Relaxed point defects in P2O3 (P21)

Each is one defect in a periodic cell, named by the atoms that it adds and removes. Nearby atoms may have rearranged, and its site needn't be the most stable one. Unless it was free, the lattice is the bulk crystal's, which may come from another functional.

One interstitial P atom (O336P225, charge +2, atomic moments summing to 0.6 μB), relaxed in r2SCAN+rVV10:
561
Lattice="9.7918 -13.6496 -0.0191 9.7918 13.6496 -0.0191 -2.1719 0 28.2224" pbc="T T T"
O 11.034 -9.921 0.14
P 8.588 -8.127 0.103
P 13.482 -8.125 0.093
O 11.033 -3.095 0.14
O 15.931 -3.095 0.133
P 3.691 -1.302 0.112
P 8.586 -1.303 0.103
P 13.483 -1.303 0.094
P 18.38 -1.301 0.084
O 6.137 3.729 0.146
O 11.034 3.728 0.136
O 15.932 3.728 0.13
P 8.587 5.523 0.103
P 13.484 5.522 0.094
O 11.035 10.554 0.145
O 6.137 -3.096 0.15
O 7.374 -8.069 1.217
O 9.808 -8.065 1.21
O 12.269 -8.068 1.207
O 2.478 -1.241 1.226
O 4.912 -1.239 1.218
O 7.373 -1.245 1.217
O 9.808 -1.239 1.208
O 12.269 -1.244 1.207
O 14.704 -1.238 1.2
O 17.166 -1.241 1.197
O 4.912 5.585 1.217
O 7.373 5.579 1.217
O 9.808 5.584 1.208
O 12.269 5.578 1.207
O 14.704 5.583 1.201
O 9.809 12.413 1.209
P 11.037 -9.01 1.415
P 6.141 -2.186 1.424
P 11.037 -2.185 1.414
P 15.934 -2.183 1.406
P 6.14 4.638 1.421
P 11.037 4.636 1.412
P 15.934 4.638 1.405
P 11.038 11.467 1.416
O 8.606 -10.825 1.513
O 3.7 -3.997 1.523
O 8.591 -3.996 1.511
O 13.49 -3.99 1.5
O 3.689 2.824 1.517
O 8.593 2.826 1.503
O 13.497 2.825 1.498
O 8.599 9.662 1.515
O 11.04 -9.663 2.729
O 6.141 -2.837 2.739
O 11.038 -2.838 2.728
O 15.938 -2.833 2.721
O 6.14 3.983 2.734
O 11.038 3.981 2.724
O 15.939 3.984 2.718
O 11.04 10.82 2.733
P 8.602 -11.465 2.828
P 3.702 -4.645 2.835
P 8.596 -4.641 2.825
P 13.496 -4.635 2.813
P 3.7 2.181 2.832
P 8.599 2.181 2.816
P 13.496 2.181 2.812
P 8.603 9.012 2.826
O 7.371 -5.592 3.046
O 9.827 -5.587 3.04
O 12.269 -5.583 3.035
O 14.725 -5.584 3.025
O 4.929 1.234 3.045
O 7.371 1.231 3.036
O 9.826 1.232 3.033
O 12.268 1.233 3.029
O 14.724 1.23 3.035
O 17.165 1.239 3.028
O 7.374 8.066 3.044
O 9.828 8.059 3.038
O 12.267 8.054 3.032
O 9.826 -12.417 3.06
O 4.931 -5.591 3.055
O 2.474 1.232 3.065
O 8.602 -10.559 4.106
P 6.155 -5.528 4.148
P 11.05 -5.521 4.133
O 3.695 -3.74 4.115
O 8.597 -3.736 4.104
O 13.505 -3.729 4.092
P 6.155 1.301 4.135
P 11.049 1.301 4.128
P 15.946 1.307 4.126
O 3.706 3.087 4.11
O 8.597 3.084 4.096
O 13.498 3.086 4.09
P 6.153 8.126 4.141
P 11.051 8.118 4.133
O 8.613 9.915 4.109
P 1.26 1.309 4.167
P 8.606 -2.113 4.345
P 13.507 -2.107 4.338
P 8.604 4.707 4.34
P 13.501 4.707 4.337
P 8.603 -8.938 4.353
O 6.159 -7.144 4.404
O 11.051 -7.139 4.388
P 3.702 -2.119 4.356
O 1.261 -0.302 4.443
O 6.149 -0.314 4.394
O 11.053 -0.313 4.386
O 15.966 -0.307 4.391
P 3.708 4.709 4.35
O 6.155 6.508 4.39
O 11.051 6.503 4.385
P 8.616 11.535 4.355
O 9.835 -9.007 5.445
O 12.277 -9.006 5.432
O 4.938 -2.184 5.439
O 7.383 -2.172 5.446
O 9.837 -2.181 5.433
O 12.281 -2.175 5.431
O 14.734 -2.17 5.436
O 17.18 -2.179 5.427
O 4.934 4.644 5.444
O 7.379 4.642 5.437
O 9.832 4.636 5.432
O 12.277 4.639 5.433
O 14.731 4.637 5.428
O 7.384 -9.009 5.454
O 2.488 -2.175 5.467
O 9.836 11.476 5.46
P 6.158 -8.063 5.677
P 11.057 -8.056 5.661
P 1.269 -1.23 5.709
P 6.156 -1.233 5.667
P 11.057 -1.231 5.66
P 15.96 -1.229 5.66
P 6.159 5.591 5.664
P 11.053 5.584 5.659
O 8.615 -6.275 5.833
O 13.499 -6.244 5.788
O 8.604 0.566 5.835
O 13.53 0.57 5.836
O 8.603 7.377 5.823
O 13.517 7.37 5.819
O 3.681 0.584 5.872
O 18.474 0.596 5.903
O 6.164 -7.401 6.985
O 11.066 -7.394 6.969
O 1.28 -0.573 7.022
O 6.141 -0.558 6.97
O 11.06 -0.563 6.964
O 15.982 -0.561 6.966
O 6.157 6.259 6.969
O 11.055 6.254 6.963
P 13.514 -5.664 7.119
P 3.727 -5.702 7.169
P 8.619 -5.69 7.161
P 3.761 1.116 7.216
P 8.625 1.138 7.168
P 13.522 1.139 7.171
P 8.612 7.954 7.155
P 8.615 -12.534 7.27
O 4.952 -4.753 7.427
O 7.391 -4.748 7.422
O 9.846 -4.744 7.413
O 12.286 -4.726 7.397
O 14.747 -4.726 7.372
O 7.401 2.092 7.439
O 9.857 2.077 7.419
O 12.298 2.088 7.427
O 14.76 2.076 7.443
O 7.393 8.911 7.419
O 9.846 8.896 7.403
O 12.289 8.895 7.403
O 2.515 2.067 7.55
O 4.963 2.08 7.452
O 17.203 2.078 7.493
O 9.86 -11.603 7.637
O 3.731 -2.326 7.918
O 8.612 -2.309 7.902
O 13.509 -2.307 7.897
O 3.697 4.516 7.948
O 8.614 4.514 7.909
O 13.523 4.508 7.911
O 8.603 11.324 7.923
O 8.652 -9.144 7.961
O 8.627 -6.595 8.441
O 13.54 -6.576 8.389
P 6.173 -4.635 8.42
P 11.071 -4.614 8.4
O 8.623 0.229 8.441
O 13.521 0.228 8.443
P 6.196 2.215 8.443
P 11.073 2.202 8.42
O 13.518 7.048 8.429
O 8.618 7.054 8.434
P 6.165 9.023 8.403
P 11.068 9.005 8.393
O 3.758 0.209 8.484
O 18.41 0.199 8.517
P 15.953 2.202 8.463
P 1.33 2.305 8.496
O 6.169 -3.101 8.726
O 11.057 -3.081 8.704
O 15.948 -3.095 8.704
O 6.166 3.749 8.73
O 11.062 3.736 8.719
O 15.96 3.736 8.749
O 11.063 10.545 8.696
O 11.081 -9.861 8.809
P 8.61 -8.084 8.935
P 3.731 -1.309 8.934
P 8.611 -1.276 8.904
P 13.502 -1.277 8.902
P 13.508 5.548 8.906
P 3.732 5.59 8.907
P 8.617 5.552 8.906
P 8.596 12.321 8.959
O 6.179 -5.495 9.586
O 11.085 -5.474 9.566
O 11.076 1.34 9.584
O 15.955 1.34 9.628
O 6.191 1.355 9.609
O 6.155 8.157 9.564
O 11.069 8.154 9.566
O 1.47 1.461 9.759
O 7.382 -8.083 9.913
O 12.293 -7.996 9.88
O 2.477 -1.287 9.892
O 7.379 -1.278 9.887
O 9.818 -1.298 9.919
O 12.278 -1.281 9.891
O 14.718 -1.301 9.91
O 17.178 -1.34 9.938
O 9.829 5.539 9.913
O 12.283 5.546 9.892
O 14.716 5.542 9.924
O 4.94 5.568 9.914
O 7.395 5.552 9.903
O 9.827 12.304 9.95
O 9.815 -8.066 9.971
O 4.921 -1.339 9.962
P 6.158 -9.121 10.211
P 1.286 -2.376 10.181
P 15.916 -2.361 10.174
P 6.187 -2.345 10.186
P 11.054 -2.323 10.165
P 6.164 4.53 10.183
P 11.058 4.507 10.172
P 11.089 -8.996 10.265
P 0.476 1.608 11.307
P 1.853 2.145 12.918
P 3.273 4.013 12.917
P 8.093 -9.678 13.023
P 11.607 -7.922 13.033
P 13.073 -6.235 13.045
P 11.601 -4.555 13.04
P 3.349 0.453 12.99
P 6.741 2.241 13.026
P 6.671 -7.938 13.126
P 8.166 -6.277 13.092
P 6.72 -4.575 13.079
P 3.279 -2.896 13.075
P 8.174 -2.865 13.077
P 13.052 -2.845 13.07
P 1.822 -1.187 13.055
P 16.437 -1.165 13.103
P 6.74 -1.134 13.097
P 11.609 -1.123 13.108
P 17.876 0.547 13.102
P 8.214 0.552 13.092
P 13.076 0.565 13.105
P 11.604 2.251 13.07
P 16.424 2.25 13.061
P 8.183 3.97 13.066
P 13.056 3.967 13.091
P 6.732 5.689 13.095
P 11.615 5.689 13.119
P 8.187 7.384 13.107
P 13.079 7.372 13.104
P 6.708 9.06 13.075
P 11.614 9.052 13.06
P 8.134 10.792 13.079
P 0.78 2.241 14.903
P 9.159 -9.696 15.001
P 4.288 0.553 15.045
P 5.719 2.281 15.024
P 4.214 3.933 14.986
P 10.641 -8.007 15.06
P 9.199 -6.281 15.103
P 10.639 -4.55 15.073
P 5.74 -4.543 15.103
P 4.274 -2.856 15.104
P 9.169 -2.862 15.106
P 14.029 -2.873 15.105
P 0.851 -1.169 15.092
P 5.741 -1.166 15.109
P 10.638 -1.168 15.137
P 15.501 -1.179 15.143
P -0.621 0.534 15.11
P 9.186 0.554 15.13
P 14.059 0.553 15.137
P 10.632 2.284 15.097
P 15.5 2.289 15.1
P 9.154 3.968 15.105
P 14.03 3.984 15.124
P 5.683 5.631 15.085
P 10.626 5.657 15.141
P 4.263 7.371 15.1
P 9.184 7.38 15.136
P 5.71 9.091 15.091
P 10.63 9.101 15.083
P 9.17 10.798 15.089
P 5.721 -7.986 15.166
P 4.288 -6.259 15.152
P 6.39 -5.744 18.032
P 11.285 -5.748 18.018
P 1.497 1.091 18.028
P 6.391 1.085 18.024
P 11.284 1.081 18.021
P 16.178 1.081 18.014
P 6.389 7.899 18.03
P 11.285 7.905 18.022
O 7.622 -11.542 18.276
O 2.728 -4.72 18.292
O 5.164 -4.708 18.311
O 7.625 -4.72 18.281
O 10.059 -4.711 18.295
O 12.521 -4.723 18.267
O 0.265 2.122 18.298
O 2.728 2.114 18.286
O 5.162 2.119 18.301
O 7.623 2.11 18.281
O 10.059 2.118 18.302
O 12.519 2.106 18.274
O 14.954 2.119 18.293
O 5.163 8.937 18.306
O 7.623 8.926 18.277
O 10.059 8.942 18.3
O 6.377 -8.906 18.61
O 11.276 -8.907 18.599
O 1.482 -2.085 18.608
O 6.376 -2.083 18.605
O 11.272 -2.082 18.6
O 16.17 -2.078 18.589
O 6.379 4.741 18.614
O 11.274 4.743 18.603
P 8.838 -11.522 19.283
P 3.94 -4.701 19.304
P 8.838 -4.702 19.292
P 13.732 -4.703 19.281
P 3.942 2.128 19.299
P 8.835 2.125 19.295
P 13.73 2.124 19.286
P 8.834 8.948 19.292
O 6.389 -6.514 19.481
O 11.285 -6.516 19.469
O 1.492 0.309 19.466
O 6.387 0.31 19.471
O 11.284 0.31 19.471
O 16.181 0.313 19.464
O 6.389 7.134 19.481
O 11.284 7.135 19.471
O 13.725 -3.199 19.744
O 8.831 -10.02 19.751
P 6.384 -8.05 19.779
P 11.281 -8.051 19.769
O 3.932 -3.196 19.766
O 8.83 -3.198 19.755
P 1.487 -1.226 19.775
P 6.383 -1.225 19.772
P 11.279 -1.226 19.768
P 16.175 -1.224 19.759
O 3.936 3.63 19.767
O 8.828 3.628 19.761
O 13.723 3.628 19.751
P 6.385 5.598 19.782
P 11.28 5.6 19.772
O 8.825 10.453 19.754
O 8.843 -12.556 20.284
O 3.937 -5.732 20.308
O 8.835 -5.733 20.295
O 13.728 -5.734 20.286
O 3.935 1.093 20.299
O 8.829 1.092 20.297
O 13.728 1.092 20.289
O 8.832 7.917 20.296
O 5.166 -8.166 20.776
O 7.605 -8.171 20.771
O 10.062 -8.167 20.764
O 0.269 -1.338 20.771
O 2.706 -1.34 20.77
O 5.164 -1.338 20.769
O 7.603 -1.344 20.767
O 10.06 -1.342 20.765
O 12.5 -1.347 20.761
O 14.956 -1.342 20.754
O 2.708 5.48 20.782
O 5.166 5.484 20.778
O 7.604 5.481 20.776
O 10.061 5.484 20.768
O 12.5 5.481 20.765
O 7.604 12.307 20.771
P 8.835 -9.113 21.028
P 3.937 -2.282 21.035
P 8.833 -2.287 21.028
P 13.73 -2.289 21.019
P 3.939 4.538 21.042
P 8.835 4.538 21.034
P 13.73 4.538 21.023
P 8.835 11.364 21.026
O 6.39 -10.815 21.237
O 1.495 -3.989 21.247
O 6.389 -3.989 21.238
O 11.287 -3.99 21.229
O 1.496 2.833 21.246
O 6.391 2.835 21.24
O 11.287 2.836 21.231
O 6.392 9.66 21.239
O 8.841 -9.685 22.362
O 8.837 -2.855 22.364
O 13.736 -2.858 22.354
O 3.94 -2.847 22.373
O 3.943 3.967 22.376
O 8.84 3.969 22.369
O 13.736 3.97 22.359
O 8.846 10.798 22.362
P 6.391 -4.651 22.545
P 11.288 -4.651 22.536
P 6.392 2.173 22.547
P 11.288 2.173 22.538
P 16.184 2.173 22.525
P 6.393 8.998 22.546
P 11.288 8.999 22.536
P 1.496 2.173 22.553
O 7.614 -12.424 22.775
O 2.717 -5.598 22.789
O 5.169 -5.596 22.781
O 7.612 -5.599 22.778
O 10.066 -5.597 22.771
O 12.509 -5.599 22.769
O 0.274 1.227 22.788
O 2.717 1.225 22.787
O 5.169 1.227 22.78
O 7.613 1.225 22.779
O 10.066 1.227 22.771
O 12.509 1.225 22.77
O 14.962 1.227 22.761
O 5.17 8.053 22.78
O 7.613 8.05 22.78
O 10.066 8.053 22.771
O 6.395 -10.554 23.816
O 1.498 -3.728 23.827
O 6.393 -3.728 23.818
O 11.29 -3.729 23.808
O 1.499 3.096 23.825
O 6.394 3.095 23.819
O 11.29 3.095 23.81
O 6.396 9.921 23.818
P 8.842 -12.353 23.864
P 3.946 -5.528 23.876
P 8.842 -5.528 23.865
P 13.739 -5.528 23.856
P 3.946 1.296 23.875
P 8.843 1.296 23.866
P 13.739 1.296 23.857
P 8.843 8.122 23.867
P 6.396 -8.941 24.074
P 11.293 -8.94 24.064
O 8.846 -7.15 24.115
O 3.949 -7.15 24.126
P 1.501 -2.115 24.084
P 6.397 -2.115 24.076
P 11.293 -2.115 24.066
P 16.189 -2.115 24.056
O -0.947 -0.325 24.135
O 3.949 -0.325 24.126
O 8.846 -0.326 24.116
O 13.742 -0.326 24.107
P 6.397 4.709 24.076
P 11.292 4.708 24.067
O 3.951 6.499 24.125
O 8.846 6.499 24.117
O 5.18 -9.006 25.178
O 7.62 -9.007 25.17
O 10.076 -9.006 25.167
O 0.284 -2.181 25.188
O 2.723 -2.182 25.182
O 5.18 -2.181 25.179
O 7.619 -2.183 25.173
O 10.076 -2.182 25.17
O 12.516 -2.183 25.163
O 14.972 -2.182 25.16
O 2.724 4.642 25.18
O 5.18 4.643 25.179
O 7.619 4.642 25.174
O 10.075 4.643 25.17
O 12.515 4.642 25.164
O 7.62 11.467 25.172
P 3.952 -8.06 25.4
P 8.848 -8.06 25.389
P -0.944 -1.234 25.409
P 3.951 -1.235 25.4
P 8.847 -1.235 25.391
P 13.744 -1.235 25.381
P 3.951 5.59 25.4
P 8.847 5.59 25.392
O 6.406 -6.254 25.494
O 11.303 -6.253 25.485
O 1.509 0.571 25.501
O 6.405 0.569 25.492
O 11.303 0.569 25.483
O 16.199 0.572 25.473
O 6.407 7.398 25.496
O 11.3 7.396 25.486
O 3.956 -7.42 26.718
O 8.851 -7.42 26.707
O -0.941 -0.594 26.726
O 3.954 -0.594 26.718
O 8.851 -0.594 26.708
O 13.748 -0.594 26.698
O 3.954 6.231 26.717
O 8.851 6.231 26.709
P 6.408 -5.599 26.805
P 11.304 -5.597 26.795
P 1.512 1.226 26.812
P 6.408 1.224 26.803
P 11.304 1.225 26.794
P 16.201 1.227 26.784
P 6.408 8.052 26.806
P 11.304 8.051 26.797
O 7.638 -11.477 27.012
O 2.741 -4.653 27.023
O 5.177 -4.655 27.015
O 7.637 -4.652 27.012
O 10.073 -4.654 27.004
O 12.533 -4.651 27.004
O 0.282 2.17 27.023
O 2.742 2.172 27.019
O 5.178 2.169 27.012
O 7.638 2.17 27.009
O 10.074 2.169 27.002
O 12.534 2.171 27.002
O 14.97 2.17 26.994
O 5.177 8.996 27.015
O 7.637 8.999 27.015
O 10.073 8.995 27.007
P 8.859 -11.541 28.113
O 6.411 -6.506 28.083
O 11.306 -6.504 28.074
P 3.963 -4.717 28.124
P 8.858 -4.716 28.113
P 13.754 -4.716 28.105
O 1.515 0.319 28.09
O 6.409 0.318 28.082
O 11.307 0.318 28.073
O 16.203 0.319 28.062
P 3.963 2.108 28.12
P 8.859 2.107 28.111
P 13.755 2.107 28.103
O 6.41 7.145 28.085
O 11.307 7.143 28.075
P 8.859 8.933 28.117
